Relaxed point defects in PmN (Fm-3m)

Each is one defect in a periodic cell, named by the atoms that it adds and removes. Nearby atoms may have rearranged, and its site needn't be the most stable one. Unless it was free, the lattice is the bulk crystal's, which may come from another functional.

One N vacancy (N26Pm27, charge +3), relaxed in r2SCAN:
53
Lattice="-7.6549 0 7.6549 0 7.6549 7.6549 -7.6549 7.6549 0" pbc="T T T"
N -2.521 2.549 2.545
Pm -0.186 2.575 2.546
N -5.067 5.133 2.546
Pm -5.142 7.488 2.549
N -7.599 7.646 2.545
N -5.083 2.53 5.124
Pm -7.706 2.591 5.122
Pm -2.57 2.591 5.104
N -7.589 5.044 5.09
N -2.503 5.046 5.086
Pm -0.042 5.135 5.094
Pm -5.152 5.15 5.122
N -10.156 7.622 5.081
Pm -7.693 7.693 5.095
N -5.05 7.653 5.069
Pm -2.592 7.69 5.097
N -7.602 10.165 5.072
Pm -5.13 10.227 5.276
Pm -5.124 2.576 7.469
Pm -10.222 2.59 7.641
Pm -2.594 5.135 7.648
Pm -5.155 7.669 7.643
Pm -0.046 7.693 7.65
Pm -7.704 10.249 7.623
N -5.082 10.186 7.621
N -7.597 2.51 7.674
N -10.154 5.044 7.657
Pm -7.693 5.136 7.655
N -5.049 5.051 7.673
N -7.59 7.618 7.657
N -2.507 7.62 7.667
N -12.709 7.655 7.682
Pm -10.252 7.687 7.65
N -10.207 10.164 7.68
N -7.586 12.701 7.657
N -7.581 5.044 10.202
Pm -10.228 5.145 10.198
Pm -5.135 5.283 10.2
N -5.084 7.62 10.202
N -10.189 7.655 10.201
Pm -7.709 7.661 10.201
Pm -2.574 7.67 10.201
Pm -10.038 10.235 10.199
N -7.681 10.183 10.2
Pm -5.143 10.236 10.201
N -10.184 12.716 10.2
Pm -7.713 12.812 10.2
N -7.587 7.615 12.744
N -10.211 10.167 12.718
N -12.708 12.704 12.73
Pm -5.149 7.668 12.761
Pm -10.251 12.793 12.751
Pm -12.804 12.808 15.28

One N vacancy (N26Pm27, charge +2, atomic moments summing to 0.4 μB), loosely relaxed in r2SCAN:
53
Lattice="-7.6549 0 7.6549 0 7.6549 7.6549 -7.6549 7.6549 0" pbc="T T T"
N -2.51 2.505 2.54
Pm -0.14 2.586 2.537
N -5.064 5.115 2.539
Pm -5.141 7.543 2.54
N -7.59 7.62 2.544
N -5.082 2.525 5.117
Pm -2.577 2.584 5.095
N -7.592 5.044 5.088
N -2.5 5.038 5.085
Pm -5.152 5.145 5.107
Pm -0.043 5.136 5.097
N -10.153 7.607 5.078
N -5.048 7.639 5.071
Pm -7.697 7.689 5.094
Pm -2.596 7.685 5.095
N -7.607 10.159 5.073
Pm -5.134 10.23 5.226
Pm -5.13 2.572 7.51
Pm -7.699 5.136 7.639
N -2.498 7.607 7.646
Pm -10.248 7.681 7.632
Pm -5.151 7.668 7.641
Pm -7.701 10.241 7.625
N -5.08 10.179 7.617
N -7.589 12.698 7.646
N -7.604 2.504 7.658
N -10.153 5.036 7.655
N -5.05 5.05 7.657
Pm -2.596 5.131 7.652
N -12.701 7.635 7.663
N -7.588 7.608 7.654
Pm -0.042 7.689 7.65
N -10.191 10.151 7.663
N -7.593 5.046 10.195
Pm -10.239 5.142 10.196
Pm -5.154 5.233 10.193
N -10.163 7.619 10.192
N -5.051 7.61 10.196
Pm -7.709 7.665 10.196
Pm -2.585 7.674 10.188
Pm -10.098 10.23 10.194
N -7.67 10.17 10.194
Pm -5.148 10.237 10.194
N -10.168 12.695 10.2
Pm -7.71 12.799 10.194
N -7.59 7.61 12.74
N -10.195 10.154 12.724
N -12.706 12.708 12.731
Pm -10.252 12.788 12.75
Pm -5.151 7.669 12.75
Pm -7.705 10.243 12.762
Pm -10.23 10.239 15.296
Pm -12.802 12.797 15.281

One N vacancy (N26Pm27, charge +3), loosely relaxed in HSE06:
53
Lattice="-7.6549 0 7.6549 0 7.6549 7.6549 -7.6549 7.6549 0" pbc="T T T"
Pm -0.054 0.054 0
N -2.515 2.539 2.546
Pm -0.206 2.584 2.546
N -5.062 5.138 2.546
Pm -5.149 7.47 2.546
N -7.59 7.634 2.547
N -5.075 2.522 5.125
Pm -7.712 2.599 5.125
Pm -2.577 2.612 5.101
N -7.573 5.026 5.088
N -2.486 5.038 5.085
Pm -0.048 5.138 5.089
Pm -5.165 5.157 5.126
N -10.146 7.615 5.077
N -5.04 7.641 5.069
Pm -7.71 7.7 5.097
N -7.595 10.15 5.076
Pm -5.136 10.236 5.301
Pm -5.134 2.581 7.445
Pm -10.233 2.604 7.648
Pm -5.169 7.675 7.646
N -5.077 10.177 7.621
Pm -7.713 10.264 7.619
N -7.594 2.502 7.67
N -10.139 5.029 7.661
N -5.037 5.043 7.669
Pm -7.704 5.148 7.655
Pm -2.607 5.145 7.652
N -12.695 7.64 7.678
N -7.575 7.608 7.664
N -2.49 7.607 7.667
Pm -10.264 7.699 7.651
N -10.196 10.151 7.679
N -7.571 12.69 7.659
N -7.579 5.044 10.2
Pm -10.237 5.148 10.199
Pm -5.146 5.307 10.201
N -10.169 7.637 10.199
N -5.075 7.617 10.201
Pm -7.715 7.667 10.205
Pm -2.585 7.677 10.199
Pm -10.016 10.239 10.2
N -7.683 10.178 10.198
Pm -5.157 10.252 10.201
N -10.171 12.707 10.2
Pm -7.726 12.821 10.199
N -7.575 7.598 12.745
Pm -10.264 7.709 12.747
N -10.198 10.16 12.722
N -12.693 12.699 12.734
Pm -10.262 12.808 12.749
Pm -5.171 7.675 12.756
Pm -12.818 12.812 15.277

One N vacancy (N26Pm27, charge +2, atomic moments summing to 0.4 μB), relaxed in HSE06:
53
Lattice="-7.6549 0 7.6549 0 7.6549 7.6549 -7.6549 7.6549 0" pbc="T T T"
N -2.502 2.493 2.539
Pm -0.16 2.597 2.539
N -5.054 5.111 2.539
Pm -5.156 7.521 2.54
N -7.58 7.606 2.538
N -5.077 2.52 5.119
Pm -2.59 2.598 5.088
N -7.58 5.029 5.092
N -2.484 5.025 5.085
Pm -0.053 5.143 5.096
Pm -5.164 5.157 5.112
N -10.14 7.595 5.083
N -5.036 7.628 5.072
Pm -7.71 7.7 5.084
Pm -2.609 7.698 5.093
N -7.602 10.147 5.077
Pm -5.146 10.243 5.248
Pm -5.141 2.583 7.486
Pm -10.241 2.6 7.645
Pm -7.709 5.142 7.642
N -2.484 7.595 7.65
Pm -10.26 7.698 7.637
Pm -5.165 7.681 7.644
Pm -0.054 7.701 7.648
Pm -7.711 10.25 7.622
N -5.074 10.172 7.616
N -7.578 12.683 7.649
N -7.597 2.492 7.656
N -10.138 5.025 7.654
N -5.039 5.044 7.655
Pm -2.609 5.144 7.653
N -12.688 7.622 7.661
N -7.573 7.592 7.651
N -10.179 10.142 7.661
N -7.583 5.04 10.196
Pm -10.246 5.15 10.197
Pm -5.163 5.255 10.197
N -10.148 7.603 10.192
N -5.041 7.602 10.193
Pm -7.721 7.673 10.194
Pm -2.596 7.682 10.196
Pm -10.075 10.239 10.194
N -7.667 10.163 10.193
Pm -5.159 10.25 10.195
N -10.151 12.684 10.196
Pm -7.72 12.81 10.199
N -7.575 7.594 12.737
Pm -5.165 7.682 12.743
N -10.184 10.143 12.726
N -12.694 12.702 12.737
Pm -10.266 12.801 12.741
Pm -7.716 10.251 12.766
Pm -12.817 12.806 15.277

One N vacancy (N26Pm27, charge +1), relaxed in HSE06:
53
Lattice="-7.6549 0 7.6549 0 7.6549 7.6549 -7.6549 7.6549 0" pbc="T T T"
Pm -0.055 0.06 0.007
Pm -2.598 2.599 0.012
N -2.495 2.478 2.515
N -5.034 5.095 2.529
N -7.576 7.589 2.548
Pm -5.154 2.597 2.575
Pm -0.134 2.639 2.563
Pm -5.176 7.571 2.571
N -5.069 2.52 5.106
Pm -7.712 2.603 5.128
Pm -2.58 2.601 5.117
N -7.586 5.039 5.106
N -2.487 5.038 5.096
Pm -5.164 5.16 5.125
Pm -0.065 5.159 5.118
N -10.138 7.596 5.095
N -5.035 7.614 5.069
Pm -7.716 7.712 5.096
Pm -2.604 7.696 5.103
N -7.6 10.154 5.064
Pm -5.145 10.252 5.219
Pm -5.153 2.602 7.539
N -7.598 2.502 7.633
N -5.046 5.052 7.636
Pm -7.72 5.161 7.639
N -12.694 7.61 7.623
N -2.485 7.599 7.648
N -10.166 10.155 7.615
N -5.077 10.177 7.596
Pm -5.164 12.808 7.648
N -10.146 5.034 7.656
Pm -2.619 5.148 7.663
N -7.579 7.603 7.656
Pm -10.274 7.722 7.659
Pm -5.159 7.697 7.666
Pm -7.704 10.258 7.65
N -7.587 12.698 7.654
N -7.595 5.053 10.2
Pm -10.255 5.164 10.202
Pm -5.199 5.23 10.22
N -10.135 7.596 10.2
N -5.018 7.597 10.176
Pm -7.723 7.694 10.202
Pm -2.608 7.705 10.201
N -7.646 10.148 10.174
Pm -10.117 10.271 10.238
N -10.131 12.687 10.204
Pm -7.725 12.823 10.198
N -10.163 10.146 12.717
N -12.696 12.706 12.73
N -7.578 7.6 12.752
Pm -5.16 7.685 12.77
Pm -10.269 12.814 12.753
